Computed properties of CsRbLiRhBr6 (P3m1)

This crystal was modelled from Rb2LiRhBr6 (P-3m1; itself a constructed crystal) by replacing 50% of the Rb by Cs in an ordered pattern.

We optimised the atoms and lattice with plane-wave HSE06 in our DFT code, keeping the symmetry. We then ran the hybrid DD-r2SCANH+SOC (our DFT code) on the result. For comparison we relaxed it with r2SCAN (our DFT code) and the machine-learned potential PET-OMAD-S.

Computing times, on virtual CPUs of a shared Intel Xeon server
Method | k-points | One run
HSE06 (our DFT code) | 4×4×4 | 3.7 min on 2 CPUs
r2SCAN (our DFT code) | 4×4×4 | 1.7 min on 1 CPU
rSCAN (Quantum ESPRESSO) | 4×4×4 | not given
MN15-L (VASP) | 4×4×4 | not given
DD-r2SCANH+SOC (our DFT code) | 2×2×2 | 10 min on 2 CPUs
PET-OMAD-S | n/a | under 1 s on 1 CPU
One run is the wall time to compute the 10-atom cell from scratch, at fixed geometry with those k-points, plus any analysis of its bands, orbitals and charges, which differs between methods. One run of DD-r2SCANH+SOC (our DFT code) leaves out the run for its permittivity.

The formation energy's elemental references include the Br2 molecule. DD-r2SCANH is a dielectric-dependent global hybrid on r2SCAN, whose share of exact exchange is 1/ε∞. By the cell's electronic permittivity in r2SCAN, 1/ε∞ is 30.5%.

The crystal is trigonal (P3m1). Its primitive cell in POSCAR format:
CsRbLiRhBr6
1.0
3.7812 6.5493 0
3.7812 -6.5493 0
0 0 -6.5196
Li Br Cs Rb Rh
1 6 1 1 1
Direct
0 0 0.0025
0.1543 0.8457 0.7293
0.8459 0.1541 0.2797
0.1543 0.3085 0.7293
0.8459 0.6917 0.2797
0.6915 0.8457 0.7293
0.3083 0.1541 0.2797
0.3333 0.6667 0.2697
0.6667 0.3333 0.6963
0 0 0.5047

Band gap (eV): HSE06 gives 3.07, r2SCAN gives 1.77, DD-r2SCANH+SOC gives 4.45
Formation energy (eV/atom): HSE06 gives −1.454, r2SCAN gives −1.537, PET-OMAD-S gives −1.347
Volume per atom (Å³): HSE06 gives 32.29, r2SCAN gives 31.15, PET-OMAD-S gives 30.03
Bulk modulus (GPa): PET-OMAD-S gives 11
Shear modulus (GPa): PET-OMAD-S gives 5

In HSE06 the gap is indirect.

At 0 K, HSE06 finds no imaginary vibration at the zone centre.